Relaxed structures from a DFT study of these cases:
- N on O's site with added F near the interface of amorphous SiO2 on amorphous InGaZnO4 (model 2)
- N on O's site near the interface of amorphous SiO2 on amorphous InGaZnO4 (model 2)

They can include metastable forms and reference structures, such as a clean host or a free molecule. Learned potentials proposed many of the starting structures, and made any amorphous part.

A periodic cell (FGa20In20NO149Si35Zn20), relaxed in r2SCAN:
246
Lattice="11 0 0 0 11 0 0 0 26.7144" pbc="T T T"
O 6.986 1.474 0.148
In 8.464 5.833 0.144
O 3.534 9.024 0.127
Zn 9.012 1.175 0.201
O 7.266 3.973 0.527
Zn 10.74 3.527 0.594
O 6.674 6.904 0.625
O 6.764 9.493 0.817
Zn 5.89 0.18 0.944
O 9.737 10.535 0.914
Ga 2.543 10.502 1.06
Zn 2.623 7.534 1.199
O 9.707 7.768 1.189
O 3.897 6.188 1.631
O 4.206 0.096 1.739
Zn 2.36 2.528 1.714
O 9.559 2.414 1.773
O 1.431 9.174 1.78
O 1.035 4.053 2.006
O 1.615 0.826 2.127
O 9.073 5.32 2.148
In 8.465 9.234 2.155
Zn 10.587 0.729 2.349
Zn 10.62 6.602 2.417
In 5.7 6.593 2.451
In 7.899 3.431 2.575
O 1.459 6.844 2.913
O 3.507 3.279 3.002
In 2.791 5.216 3.144
O 7.418 7.658 3.237
O 6.668 1.963 3.422
Ga 4.555 10.295 3.396
O 6.667 4.967 3.475
O 8.954 10.812 3.454
Ga 1.681 8.603 3.588
O 3.579 8.76 3.646
O 6.345 10.204 3.664
In 10.981 3.659 3.752
Zn 4.871 2.37 3.984
Ga 8.345 6.036 3.984
Zn 1.945 0.891 4.222
O 0.188 1.685 4.213
O 4.465 6.221 4.351
O 10.015 6.791 4.363
O 3.86 0.609 4.497
Ga 7.402 0.576 4.48
O 9.093 4.081 4.455
O 0.929 10.054 4.603
Zn 6.831 8.612 4.92
Zn 10.134 0.158 4.981
O 1.528 4.654 5.035
Ga 5.784 5.082 5.203
Ga 3.822 7.66 5.398
O 7.121 6.556 5.55
O 1.924 7.771 5.472
O 4.587 3.621 5.56
O 8.705 1.325 5.686
O 8.006 9.786 5.923
Ga 2.786 3.638 6.041
In 0.201 6.446 6.05
O 5.074 8.969 5.957
O 6.149 1.009 6.245
O 2.324 1.839 6.243
Ga 1.147 9.357 6.346
In 4.327 0.035 6.51
In 8.997 3.256 6.454
O 6.988 4.239 6.457
F 0.033 0.179 6.923
O 4.269 6.623 6.986
N 10.585 8.45 6.985
O 9.557 5.335 7.07
Ga 7.761 5.859 7.234
O 2.622 9.945 7.245
Zn 7.796 0.445 7.325
Zn 6.081 2.716 7.253
Ga 8.755 8.884 7.317
Ga 0.977 1.685 7.483
O 10.839 3.083 7.556
Zn 5.677 7.903 7.554
O 2.835 4.075 7.84
O 1.306 6.248 7.975
O 7.612 7.588 7.985
O 8.028 2.263 8.181
Ga 3.135 5.902 8.236
O 10.995 8.833 8.387
Zn 0.063 4.738 8.496
O 4.37 0.637 8.59
O 8.285 10.073 8.727
Zn 3.352 2.509 8.892
O 5.407 3.079 9.014
O 7.274 5.244 9.01
O 1.676 1.362 9.13
O 5.242 8.816 9.137
In 3.39 9.771 9.205
Ga 0.666 7.516 9.49
O 4.225 5.793 9.759
O 10.436 6.123 9.756
O 2.522 7.786 9.776
Ga 8.603 2.402 9.905
Ga 5.703 4.674 9.873
Zn 9.745 10.261 10.024
O 9.999 1.211 10.086
Ga 8.68 5.682 10.116
In 6.892 8.861 10.349
In 5.289 1.335 10.41
Ga 0.652 1.862 10.576
O 9.099 3.989 10.77
O 0.035 8.905 10.841
O 3.686 2.601 10.861
O 0.995 3.662 10.935
O 7.287 1.896 11.131
O 3.254 10.544 11.108
Ga 3.707 7.063 11.168
O 8.058 7.052 11.172
O 5.88 10.566 11.369
O 8.482 9.686 11.586
Ga 2.704 3.837 11.699
O 6.069 4.728 11.677
O 5.386 7.814 11.841
Zn 10.573 4.545 12.035
In 1.471 9.964 11.953
O 0.815 0.987 12.18
O 3.04 5.611 12.216
In 9.663 8.043 12.357
O 2.807 8.203 12.488
In 7.426 0.255 12.605
Zn 7.09 3.342 12.569
O 10.835 6.335 12.631
In 6.757 6.371 12.793
In 4.376 9.655 12.754
Zn 1.424 7.066 13.31
O 2.585 3.394 13.484
O 6.201 1.94 13.567
O 8.086 4.69 13.633
O 0.329 8.929 13.622
O 10.356 3.405 13.73
O 8.916 0.596 13.913
In 0.974 2.031 13.947
O 8.207 7.536 13.887
O 2.401 10.502 13.934
O 5.648 10.547 14.151
In 3.459 5.09 14.27
O 5.28 6.23 14.396
Si 9.179 4.046 14.672
Si 1.151 9.854 14.706
Si 5.607 1.056 14.789
O 0.137 0.07 15.121
O 4.128 1.533 15.243
O 2.164 6.515 15.156
Si 9.492 10.929 15.23
Si 8.173 8.06 15.421
O 9.027 9.41 15.443
O 8.334 2.987 15.558
Si 5.316 7.229 15.708
O 4.043 8.226 15.664
O 1.638 2.485 15.788
O 9.877 5.01 15.799
O 6.593 8.179 15.775
O 1.51 8.968 16
O 6.55 1.157 16.115
Si 3.171 2.436 16.164
O 3.909 3.996 16.172
Si 2.558 7.756 16.156
O 9.12 0.703 16.588
Si 7.954 1.811 16.587
O 8.762 7.151 16.595
O 5.169 6.205 16.954
Si 9.412 5.791 17.143
Si 4.687 4.748 17.452
O 3.204 1.974 17.697
O 2.644 7.435 17.719
O 5.942 3.892 17.917
O 8.318 4.97 17.997
O 7.933 2.344 18.107
O 10.593 6.187 18.173
O 0.765 0.788 18.388
Si 7.414 3.782 18.596
O 3.656 4.869 18.662
Si 2.026 1.782 18.783
O 1.396 3.196 19.248
O 9.871 9.777 19.227
Si 2.607 7.908 19.267
Si 10.863 0.052 19.537
O 3.028 9.45 19.489
Si 10.872 6.562 19.734
O 1.134 7.562 19.807
O 2.888 1.091 19.971
O 3.641 7.034 20.127
O 7.394 3.836 20.202
Si 3.812 5.439 20.181
O 9.938 1.142 20.323
O 9.682 7.432 20.428
O 0.152 5.162 20.521
Si 2.561 10.615 20.529
Si 9.281 8.998 20.574
O 0.964 10.499 20.603
Si 1.267 3.984 20.659
O 5.283 5.223 20.726
O 7.685 9.067 20.919
O 2.678 4.692 21.045
Si 6.492 4.428 21.411
O 7.761 0.558 21.834
Si 9.385 0.6 21.759
O 0.976 2.849 21.77
O 9.813 9.989 21.802
O 3.177 10.525 21.989
Si 7.224 10.036 22.172
O 5.838 3.219 22.251
O 7.308 5.455 22.315
O 5.633 9.898 22.285
O 10.024 1.514 22.923
Si 4.393 10.619 23.022
Si 0.45 2.256 23.169
O 8.795 7.419 23.324
O 4.89 1.093 23.439
O 9.622 4.999 23.386
Si 8.267 5.892 23.539
Si 5.302 2.631 23.634
O 7.841 9.763 23.653
O 1.377 1.212 24.012
O 3.944 3.366 24.185
O 0.462 3.472 24.214
O 0.947 5.998 24.232
Si 8.87 8.694 24.323
O 3.85 9.913 24.357
Si 10.78 4.894 24.481
O 6.464 2.86 24.751
O 3.22 7.335 24.766
O 10.32 9.184 24.762
O 7.62 5.67 24.969
Si 3.991 8.649 25.34
Si 2.05 6.374 25.352
O 5.577 8.333 25.356
Si 1.21 1.266 25.639
Si 3.46 3.532 25.717
O 8.162 8.249 25.736
O 2.731 4.96 25.9
O 10.264 4.919 26.037
O 10.796 1.832 26.19
O 2.389 2.355 26.245
O 1.535 10.798 26.23
Si 6.38 2.946 26.374
O 1.289 7.173 26.533
Si 6.725 8.262 26.459
O 4.766 3.209 26.669
In 10.983 9.014 26.705

A periodic cell (FGa20In20NO149Si35Zn20, charge +3, net moment 1 μB), relaxed in r2SCAN:
246
Lattice="11 0 0 0 11 0 0 0 26.7144" pbc="T T T"
In 8.434 5.818 0.095
O 3.458 8.961 0.115
Zn 9.001 1.032 0.16
O 6.985 1.407 0.159
O 7.247 3.908 0.424
Zn 10.754 3.437 0.512
O 6.633 6.852 0.633
O 6.694 9.429 0.847
Zn 5.83 0.127 0.923
O 9.714 10.421 0.942
O 9.646 7.649 1.118
Ga 2.49 10.381 1.092
Zn 2.58 7.472 1.177
Zn 2.405 2.362 1.636
O 3.829 6.156 1.681
O 4.18 10.926 1.799
O 9.594 2.361 1.906
O 1.064 3.889 1.929
O 1.415 9.027 1.871
In 8.413 9.108 2.123
O 1.588 0.703 2.184
O 8.992 5.239 2.162
Zn 10.567 6.494 2.328
Zn 10.541 0.509 2.401
In 7.797 3.372 2.391
In 5.647 6.533 2.448
O 3.54 3.157 2.917
O 1.336 6.646 3.028
In 2.733 5.049 3.075
O 7.304 7.624 3.241
O 6.636 1.911 3.35
O 6.685 4.885 3.438
In 10.928 3.237 3.531
Ga 4.494 10.134 3.45
O 8.868 10.667 3.462
Ga 1.555 8.401 3.666
Ga 8.29 6.06 3.901
O 3.44 8.658 3.905
O 6.263 10.101 3.855
Zn 4.817 2.224 3.957
Zn 1.903 0.676 4.277
O 0.142 1.372 4.323
O 9.868 7.006 4.263
Ga 7.364 0.557 4.408
O 4.445 6.087 4.416
O 3.804 0.482 4.539
O 9.55 4.279 4.642
O 0.802 9.757 4.806
O 1.533 4.415 4.916
Zn 6.876 8.528 5.039
Ga 5.811 4.942 5.136
Zn 9.998 10.797 5.093
O 4.611 3.485 5.544
In 0.02 5.865 5.52
O 7.144 6.458 5.54
Ga 3.77 7.479 5.496
O 8.689 1.249 5.616
O 1.736 7.419 5.635
Ga 2.8 3.564 6.003
O 8.307 9.596 6.027
O 5.13 8.748 6.111
O 6.204 0.868 6.196
O 7.067 4.099 6.319
O 2.377 1.768 6.387
In 9.046 3.164 6.394
Ga 1.3 9.062 6.467
In 4.443 10.804 6.473
F 10.963 0.059 7.071
Zn 6.111 2.624 7.142
O 9.574 5.357 7.136
Ga 7.704 5.745 7.225
O 3.978 6.596 7.161
Zn 7.855 0.417 7.302
O 2.719 9.832 7.261
Ga 0.903 1.599 7.484
O 10.819 3.034 7.536
Ga 8.445 8.769 7.606
O 2.754 4.044 7.777
Zn 5.401 7.715 7.849
N 10.155 7.941 8.036
O 0.349 8.566 8.021
O 8.036 2.227 8.131
O 7.33 7.43 8.077
Zn 3.394 2.277 8.43
Ga 2.936 5.771 8.429
O 4.482 0.484 8.538
Zn 10.822 4.678 8.6
O 5.246 2.925 8.819
O 7.038 5.023 8.884
O 8.163 10.092 8.892
O 1.181 5.96 8.954
O 1.743 1.373 9.133
O 9.989 7.332 9.192
In 3.389 9.839 9.282
O 5.111 8.598 9.527
Ga 8.618 2.57 9.821
O 4.176 5.79 9.844
Ga 5.436 4.429 9.921
O 2.565 7.981 9.872
Ga 0.784 7.485 10.036
O 10.039 1.423 10.073
Zn 9.666 10.524 10.16
O 9.426 4.33 10.264
Ga 8.03 5.608 10.291
In 5.158 1.371 10.442
Ga 0.733 1.988 10.546
In 6.896 8.974 10.534
O 0.118 9.27 10.763
O 1.187 3.75 10.909
O 7.342 2.152 11.104
O 4.37 3.244 11.116
Ga 3.946 7.299 11.104
O 3.421 10.926 11.111
O 8.166 7.19 11.191
O 6.547 5 11.414
O 5.976 10.736 11.445
Ga 2.862 4.106 11.666
O 8.527 9.857 11.693
Zn 10.746 4.756 11.841
O 0.221 6.698 11.795
In 1.622 10.206 11.924
O 5.564 7.957 12.068
O 0.852 1.153 12.166
O 3.134 5.882 12.279
In 9.785 8.275 12.327
O 2.992 8.498 12.366
In 7.5 0.511 12.647
Zn 6.987 3.502 12.6
In 6.894 6.547 12.945
In 4.481 9.869 12.892
Zn 1.687 7.23 13.142
O 2.625 3.548 13.405
O 6.194 2.111 13.581
O 10.479 3.798 13.582
O 8.117 4.832 13.555
O 0.491 8.954 13.574
O 9.086 0.89 13.828
In 0.986 2.262 13.882
O 8.549 7.531 13.907
O 2.492 10.629 13.906
O 5.79 10.729 14.239
In 3.481 5.159 14.341
O 5.366 6.177 14.429
Si 9.254 4.269 14.596
Si 1.248 9.949 14.676
Si 5.665 1.245 14.859
O 0.209 0.146 15.038
Si 9.567 0.125 15.144
O 2.186 6.665 15.052
O 8.953 9.647 15.225
O 4.158 1.64 15.279
O 8.52 3.108 15.425
Si 8.336 8.189 15.393
O 6.729 8.108 15.629
O 4.149 8.244 15.632
O 1.646 2.633 15.722
O 9.85 5.265 15.732
Si 5.405 7.22 15.715
O 1.641 9.102 15.974
O 6.644 1.435 16.132
Si 2.633 7.842 16.127
Si 3.155 2.519 16.189
O 3.901 4.073 16.203
O 9.204 0.852 16.524
Si 8.099 2.021 16.545
O 9.011 7.474 16.648
O 5.211 6.254 16.989
Si 9.422 5.986 17.139
Si 4.7 4.8 17.492
O 3.124 2.01 17.694
O 2.669 7.46 17.671
O 5.95 3.914 17.916
O 8.174 5.255 17.861
O 8.148 2.625 18.026
O 10.6 6.133 18.214
O 0.71 0.82 18.387
Si 7.449 3.976 18.548
O 3.644 4.895 18.675
Si 1.972 1.8 18.811
Si 2.603 7.92 19.238
O 9.821 9.787 19.208
O 1.36 3.215 19.29
O 3 9.467 19.441
Si 10.812 0.06 19.528
Si 10.874 6.56 19.767
O 1.132 7.562 19.768
O 2.848 1.091 19.973
O 3.629 7.054 20.115
O 7.441 3.983 20.151
Si 3.788 5.46 20.202
O 9.886 1.141 20.326
O 9.676 7.436 20.426
Si 2.516 10.603 20.505
O 0.144 5.181 20.587
Si 9.248 8.995 20.555
O 0.919 10.489 20.575
Si 1.249 3.995 20.706
O 5.261 5.235 20.73
O 7.65 9.039 20.893
O 2.666 4.703 21.071
Si 6.49 4.454 21.383
O 7.701 0.528 21.83
Si 9.326 0.583 21.751
O 0.96 2.855 21.82
O 9.767 9.977 21.794
O 3.112 10.468 21.971
Si 7.168 9.998 22.14
O 5.865 3.2 22.195
O 7.271 5.476 22.319
O 5.578 9.833 22.256
O 9.968 1.49 22.924
Si 4.343 10.567 22.981
Si 0.4 2.206 23.176
O 4.844 1.052 23.356
O 9.569 4.931 23.4
O 8.816 7.381 23.35
Si 5.289 2.577 23.547
Si 8.241 5.87 23.534
O 7.769 9.715 23.632
O 1.309 1.128 24.015
O 3.939 3.315 24.141
O 0.904 5.919 24.238
O 0.401 3.385 24.277
Si 8.811 8.68 24.31
O 3.812 9.884 24.348
Si 10.731 4.824 24.483
O 6.45 2.747 24.69
O 3.158 7.285 24.766
O 10.245 9.216 24.766
O 7.567 5.655 24.957
Si 2.018 6.288 25.342
Si 3.928 8.609 25.314
O 5.509 8.281 25.371
Si 1.168 1.164 25.632
Si 3.44 3.445 25.667
O 8.101 8.239 25.737
O 2.713 4.876 25.891
O 10.22 4.864 26.052
O 10.754 1.722 26.231
O 2.368 2.253 26.221
Si 6.357 2.853 26.295
O 1.469 10.705 26.272
O 1.246 7.073 26.546
Si 6.664 8.212 26.455
O 4.748 3.1 26.624
In 10.945 8.914 26.654

A periodic cell (FGa20In20NO149Si35Zn20, charge +1, net moment 1 μB), relaxed in r2SCAN:
246
Lattice="11 0 0 0 11 0 0 0 26.7144" pbc="T T T"
In 8.493 5.84 0.13
O 3.555 9.001 0.123
Zn 9.044 1.173 0.204
O 7.026 1.48 0.183
Zn 10.802 3.524 0.539
O 7.294 3.973 0.525
O 6.698 6.897 0.618
O 6.78 9.483 0.81
Zn 5.911 0.17 0.933
O 9.758 10.528 0.908
Ga 2.569 10.472 1.046
Zn 2.642 7.505 1.165
O 9.728 7.765 1.177
O 3.921 6.174 1.62
O 4.227 0.074 1.739
Zn 2.427 2.477 1.685
O 9.641 2.446 1.828
O 1.449 9.143 1.763
O 1.104 4.02 1.957
O 1.646 0.793 2.134
In 8.48 9.228 2.14
O 9.104 5.324 2.153
Zn 10.624 0.675 2.339
In 5.727 6.579 2.435
Zn 10.639 6.603 2.4
In 7.906 3.429 2.555
O 1.473 6.803 2.913
O 3.538 3.235 3.006
In 2.812 5.168 3.095
O 7.446 7.65 3.225
O 6.698 1.962 3.433
Ga 4.572 10.28 3.398
O 8.975 10.81 3.442
O 6.697 4.962 3.465
In 10.941 3.547 3.604
Ga 1.689 8.571 3.55
O 3.581 8.75 3.672
O 6.362 10.196 3.667
Zn 4.901 2.348 3.999
Ga 8.382 6.041 3.976
Zn 1.976 0.878 4.222
O 0.218 1.635 4.233
O 4.485 6.199 4.338
O 9.144 4.097 4.448
O 10.044 6.837 4.38
O 3.879 0.587 4.512
Ga 7.429 0.566 4.475
O 0.932 9.995 4.602
Zn 6.85 8.599 4.906
Zn 10.139 0.132 4.989
O 1.547 4.589 4.987
Ga 5.814 5.074 5.182
Ga 3.854 7.642 5.376
O 7.141 6.559 5.537
O 1.921 7.704 5.457
O 4.618 3.613 5.576
O 8.721 1.324 5.69
In 0.332 6.211 5.88
O 8.065 9.777 5.875
Ga 2.816 3.627 6.048
O 5.101 8.957 5.959
O 6.169 1.006 6.255
O 2.361 1.833 6.269
Ga 1.244 9.285 6.296
In 9.021 3.266 6.432
O 7.023 4.241 6.434
In 4.352 0.026 6.526
F 0.057 0.188 6.908
O 9.595 5.39 7.021
O 4.242 6.633 6.983
Zn 6.077 2.739 7.232
Ga 7.783 5.863 7.215
N 10.584 8.676 7.161
Zn 7.814 0.508 7.346
O 2.649 9.899 7.255
Ga 8.641 8.922 7.352
Ga 0.977 1.704 7.473
O 10.857 3.121 7.527
Zn 5.644 7.887 7.577
O 2.793 4.122 7.835
O 1.25 6.324 7.891
O 7.588 7.581 7.99
O 8.043 2.314 8.181
Ga 3.085 5.957 8.239
O 10.921 8.895 8.447
Zn 0.038 4.788 8.468
O 4.364 0.634 8.596
O 8.245 10.122 8.74
Zn 3.333 2.549 8.893
O 5.384 3.098 8.985
O 7.278 5.248 8.99
O 1.667 1.385 9.126
O 5.22 8.798 9.161
In 3.389 9.784 9.228
Ga 0.64 7.539 9.579
O 4.211 5.818 9.748
O 10.399 6.171 9.718
Ga 5.689 4.693 9.848
O 2.49 7.755 9.753
Ga 8.592 2.437 9.914
O 9.986 1.24 10.091
Ga 8.652 5.703 10.131
Zn 9.653 10.318 10.111
In 5.283 1.357 10.403
In 6.824 8.857 10.43
Ga 0.648 1.88 10.579
O 9.105 4.019 10.766
O 3.683 2.622 10.855
O 0.99 3.68 10.934
O 10.993 8.921 10.857
O 7.271 1.91 11.128
O 3.215 10.549 11.116
Ga 3.699 7.057 11.184
O 8.033 7.068 11.189
O 5.837 10.587 11.391
O 6.072 4.744 11.647
O 8.438 9.696 11.621
Ga 2.695 3.842 11.711
O 5.366 7.824 11.873
Zn 10.567 4.548 12.05
In 1.436 9.983 11.97
O 0.799 1.005 12.186
O 3.046 5.61 12.229
In 9.635 8.05 12.395
O 2.778 8.208 12.463
In 7.379 0.278 12.639
Zn 7.056 3.352 12.572
O 10.844 6.357 12.577
In 6.738 6.362 12.818
In 4.328 9.673 12.792
Zn 1.412 7.073 13.326
O 2.56 3.398 13.489
O 6.167 1.958 13.574
O 8.064 4.698 13.622
O 0.314 8.931 13.631
O 10.338 3.43 13.734
O 8.915 0.632 13.892
O 8.195 7.522 13.906
O 2.392 10.489 13.94
In 0.943 2.05 13.962
O 5.632 10.566 14.163
In 3.435 5.086 14.296
O 5.261 6.224 14.406
Si 9.154 4.067 14.674
Si 1.135 9.856 14.721
Si 5.58 1.077 14.807
O 0.122 0.08 15.111
O 4.097 1.541 15.249
O 2.139 6.525 15.16
Si 9.473 10.956 15.215
Si 8.157 8.076 15.434
O 8.986 9.441 15.402
O 8.313 3.005 15.552
Si 5.297 7.227 15.718
O 4.024 8.227 15.657
O 1.612 2.499 15.799
O 9.844 5.047 15.786
O 6.577 8.174 15.782
O 1.492 8.974 16.013
O 6.53 1.183 16.123
Si 3.144 2.442 16.18
O 3.885 4 16.186
Si 2.542 7.761 16.169
O 9.103 0.723 16.575
Si 7.94 1.833 16.591
O 8.782 7.203 16.614
O 5.141 6.209 16.963
Si 9.398 5.817 17.146
Si 4.668 4.75 17.468
O 3.186 1.969 17.707
O 2.637 7.438 17.728
O 5.927 3.893 17.919
O 8.283 5.004 17.977
O 7.936 2.37 18.106
O 10.587 6.176 18.177
O 0.753 0.783 18.397
Si 7.403 3.805 18.593
O 3.641 4.864 18.68
Si 2.011 1.778 18.798
O 9.863 9.772 19.23
O 1.382 3.194 19.256
Si 2.598 7.905 19.281
Si 10.852 0.046 19.546
O 3.018 9.446 19.503
Si 10.862 6.555 19.74
O 1.125 7.552 19.814
O 2.876 1.089 19.982
O 3.634 7.03 20.138
O 7.395 3.863 20.196
Si 3.796 5.434 20.201
O 9.926 1.135 20.333
O 9.669 7.424 20.426
O 0.134 5.155 20.529
Si 2.55 10.612 20.541
Si 9.27 8.989 20.572
O 0.952 10.495 20.615
Si 1.25 3.981 20.666
O 5.262 5.207 20.755
O 7.673 9.059 20.914
O 2.658 4.691 21.06
Si 6.493 4.43 21.416
O 7.75 0.548 21.844
Si 9.374 0.588 21.766
O 0.96 2.842 21.776
O 9.799 9.975 21.806
O 3.165 10.528 22.002
Si 7.213 10.024 22.168
O 5.876 3.201 22.256
O 7.305 5.462 22.318
O 5.622 9.883 22.279
O 10.018 1.492 22.937
Si 4.391 10.611 23.022
Si 0.442 2.239 23.169
O 8.816 7.411 23.322
O 4.903 1.079 23.448
O 9.629 4.988 23.374
Si 8.277 5.888 23.533
Si 5.331 2.612 23.632
O 7.826 9.745 23.653
O 1.381 1.198 24.009
O 0.455 3.449 24.227
O 3.977 3.36 24.185
O 0.968 5.975 24.211
Si 8.877 8.694 24.309
O 3.856 9.904 24.362
Si 10.79 4.885 24.463
O 10.324 9.2 24.745
O 6.49 2.831 24.76
O 3.241 7.315 24.761
O 7.636 5.662 24.967
Si 2.067 6.353 25.332
O 5.595 8.321 25.348
Si 4.009 8.633 25.328
Si 1.232 1.246 25.632
Si 3.486 3.519 25.711
O 8.185 8.242 25.733
O 2.742 4.94 25.897
O 10.283 4.924 26.026
O 10.822 1.813 26.207
O 2.42 2.329 26.239
O 1.549 10.779 26.229
Si 6.405 2.94 26.376
Si 6.744 8.254 26.447
O 1.301 7.154 26.513
O 4.79 3.2 26.675
In 10.997 9.001 26.674

A periodic cell (FGa20In20NO149Si35Zn20, charge +4), relaxed in r2SCAN:
246
Lattice="11 0 0 0 11 0 0 0 26.7144" pbc="T T T"
O 6.94 1.315 0.013
In 8.411 5.775 0.11
O 3.433 8.959 0.11
O 7.29 3.802 0.454
O 6.621 6.813 0.645
Zn 10.722 3.428 0.664
Zn 5.735 0.073 0.795
O 6.612 9.387 0.825
O 9.564 10.401 0.765
O 9.63 7.672 1.143
Ga 2.451 10.368 1.096
Zn 2.572 7.463 1.174
Zn 2.429 2.354 1.655
O 3.826 6.153 1.68
O 4.109 10.987 1.769
O 1.385 9.033 1.86
O 1.101 3.862 2.027
Zn 10.424 0.528 2.1
In 8.364 9.15 2.095
O 9.742 2.409 2.174
O 9.001 5.265 2.165
O 1.433 0.75 2.26
Zn 10.583 6.502 2.317
In 7.89 3.399 2.454
In 5.633 6.556 2.463
O 3.574 3.143 2.929
O 1.35 6.644 3.028
In 2.755 5.041 3.077
O 7.295 7.673 3.229
O 6.697 1.969 3.375
O 6.738 4.941 3.447
Ga 4.537 10.184 3.421
O 8.979 10.735 3.39
Ga 1.577 8.4 3.648
In 0.119 3.114 3.721
O 6.33 10.162 3.745
O 3.472 8.704 3.849
Ga 8.301 6.149 3.878
Zn 4.879 2.276 3.974
Zn 1.932 0.607 4.191
O 9.892 7.037 4.254
Ga 7.415 0.593 4.397
O 4.498 6.164 4.426
O 3.84 0.518 4.505
O 9.712 4.278 4.687
O 0.834 9.842 4.694
O 1.665 4.467 4.962
Zn 6.854 8.584 4.999
Zn 10.092 10.908 5.018
O 0.491 1.557 5.068
Ga 5.893 5.033 5.144
O 4.731 3.58 5.55
In 0.069 5.877 5.477
Ga 3.793 7.572 5.481
O 8.759 1.265 5.594
O 7.191 6.519 5.556
O 1.738 7.547 5.59
O 8.332 9.62 5.931
Ga 2.953 3.678 6.075
O 5.156 8.843 6.084
O 6.252 0.921 6.154
O 7.179 4.151 6.306
In 9.115 3.187 6.403
Ga 1.318 9.23 6.387
In 4.428 10.958 6.492
O 2.752 1.854 6.561
Zn 6.144 2.701 7.105
F 0.137 10.871 7.092
Ga 0.993 1.61 7.161
O 9.675 5.485 7.185
Ga 7.78 5.774 7.237
O 3.949 6.711 7.158
O 2.755 9.855 7.249
Zn 7.869 0.489 7.299
O 10.876 3.01 7.529
Ga 8.351 8.842 7.52
O 2.741 4.197 7.815
Zn 5.426 7.767 7.815
O 0.357 8.393 7.908
O 8.059 2.277 8.119
O 7.361 7.463 8.079
N 10.165 8.079 8.135
Zn 3.357 2.358 8.493
Ga 2.923 5.918 8.466
O 4.598 0.43 8.573
Zn 10.937 4.61 8.595
O 5.231 2.946 8.76
O 8.205 10.132 8.837
O 7.038 5.058 8.874
O 1.715 1.383 8.99
O 1.138 6.01 9.023
O 9.976 7.487 9.195
In 3.441 9.833 9.273
O 5.144 8.566 9.535
Ga 8.618 2.569 9.829
O 4.194 5.815 9.846
O 2.608 7.949 9.829
Ga 5.417 4.43 9.886
O 10.02 1.415 10.084
Ga 0.861 7.451 10.186
Zn 9.665 10.538 10.178
O 9.416 4.318 10.276
Ga 8.002 5.561 10.329
In 5.188 1.363 10.419
Ga 0.75 1.966 10.43
In 6.903 8.945 10.555
O 0.139 9.227 10.727
O 1.177 3.74 10.851
O 7.315 2.136 11.086
O 4.338 3.228 11.05
Ga 3.982 7.283 11.121
O 3.423 10.913 11.095
O 8.182 7.163 11.192
O 6.516 4.976 11.416
O 5.979 10.711 11.449
Ga 2.845 4.097 11.638
O 8.541 9.835 11.675
Zn 10.738 4.703 11.839
O 0.217 6.675 11.842
In 1.623 10.218 11.907
O 0.868 1.161 12.088
O 5.574 7.943 12.089
O 3.126 5.871 12.27
O 2.983 8.487 12.338
In 9.775 8.259 12.367
Zn 6.967 3.481 12.605
In 7.481 0.493 12.657
In 4.47 9.865 12.89
In 6.888 6.519 12.968
Zn 1.708 7.226 13.181
O 2.616 3.53 13.37
O 8.116 4.807 13.539
O 6.168 2.091 13.574
O 10.475 3.776 13.579
O 0.493 8.953 13.551
O 9.082 0.86 13.809
In 0.985 2.232 13.838
O 8.539 7.506 13.92
O 2.482 10.628 13.887
O 5.779 10.714 14.241
In 3.467 5.126 14.339
O 5.35 6.154 14.432
Si 9.248 4.245 14.593
Si 1.243 9.944 14.666
Si 5.646 1.229 14.863
O 0.199 0.136 15.021
Si 9.557 0.107 15.138
O 2.186 6.647 15.061
O 8.95 9.624 15.214
O 4.139 1.62 15.284
O 8.506 3.081 15.408
Si 8.327 8.169 15.409
O 6.721 8.078 15.636
O 4.143 8.231 15.631
O 1.629 2.615 15.682
O 9.828 5.245 15.733
Si 5.391 7.198 15.721
O 1.636 9.089 15.955
O 6.631 1.42 16.128
Si 2.629 7.832 16.134
Si 3.126 2.499 16.184
O 3.873 4.053 16.203
O 9.188 0.833 16.515
Si 8.086 2.005 16.541
O 9.012 7.458 16.659
O 5.182 6.232 16.992
Si 9.402 5.961 17.145
Si 4.673 4.778 17.496
O 3.074 2 17.69
O 2.654 7.466 17.68
O 5.923 3.889 17.914
O 8.139 5.241 17.852
O 8.135 2.614 18.018
O 10.573 6.09 18.23
O 0.675 0.806 18.398
Si 7.423 3.958 18.543
O 3.619 4.876 18.68
Si 1.935 1.789 18.818
O 9.794 9.774 19.219
O 1.321 3.198 19.31
Si 2.573 7.911 19.252
Si 10.784 0.047 19.542
O 2.977 9.454 19.475
Si 10.848 6.541 19.777
O 1.094 7.558 19.761
O 2.82 1.081 19.974
O 7.412 3.963 20.147
O 3.585 7.032 20.131
Si 3.763 5.441 20.209
O 9.856 1.126 20.346
O 9.644 7.416 20.431
Si 2.488 10.601 20.522
O 0.132 5.175 20.616
Si 9.219 8.975 20.557
O 0.89 10.484 20.595
Si 1.227 3.979 20.725
O 5.244 5.237 20.728
O 7.618 9.021 20.891
O 2.655 4.668 21.084
Si 6.456 4.427 21.377
Si 9.296 0.558 21.764
O 0.929 2.843 21.848
O 9.731 9.951 21.807
O 7.671 0.509 21.85
O 3.077 10.496 21.998
Si 7.13 9.977 22.134
O 5.8 3.175 22.171
O 5.539 9.824 22.245
O 7.246 5.414 22.345
O 9.936 1.457 22.952
Si 4.321 10.563 22.991
Si 0.37 2.178 23.192
O 4.848 1.032 23.404
O 8.788 7.33 23.362
Si 5.257 2.573 23.544
O 9.527 4.868 23.468
Si 8.206 5.82 23.56
O 7.719 9.676 23.633
O 1.261 1.096 24.054
O 3.894 3.284 24.152
O 0.374 3.334 24.322
O 0.854 5.874 24.279
Si 8.769 8.642 24.299
O 3.802 9.867 24.358
Si 10.697 4.767 24.541
O 6.431 2.806 24.667
O 10.196 9.215 24.748
O 3.097 7.274 24.766
O 7.526 5.633 24.988
Si 3.896 8.581 25.307
Si 1.984 6.259 25.357
O 5.465 8.2 25.364
Si 1.111 1.181 25.665
Si 3.42 3.428 25.681
O 8.07 8.215 25.738
O 2.702 4.862 25.913
O 10.205 4.802 26.119
O 10.677 1.71 26.29
O 2.326 2.25 26.262
Si 6.349 2.828 26.277
O 1.403 10.726 26.328
Si 6.627 8.157 26.442
Zn 8.877 0.858 26.453
O 4.739 3.071 26.626
O 1.217 7.047 26.568
In 10.905 8.861 26.622
